Relaxed structures from a DFT study of a 3-layer stack of BN in Ab Bc Ab stacking; sites lettered from the bottom, anions in capitals

They can include metastable forms, forms that only their symmetry keeps from distorting, and reference structures, such as a clean host or a free molecule. Many lattices were held, and may come from another functional.

A free-standing sheet (3 B and 3 N atoms), relaxed in optB86b-vdW:
6
Lattice="2.1739 -1.2551 0 2.1739 1.2551 0 0 0 21" pbc="T T F"
N 0 0 7.241
B 1.449 0 7.242
N 1.449 0 10.5
B 2.899 0 10.5
N 0 0 13.759
B 1.449 0 13.758
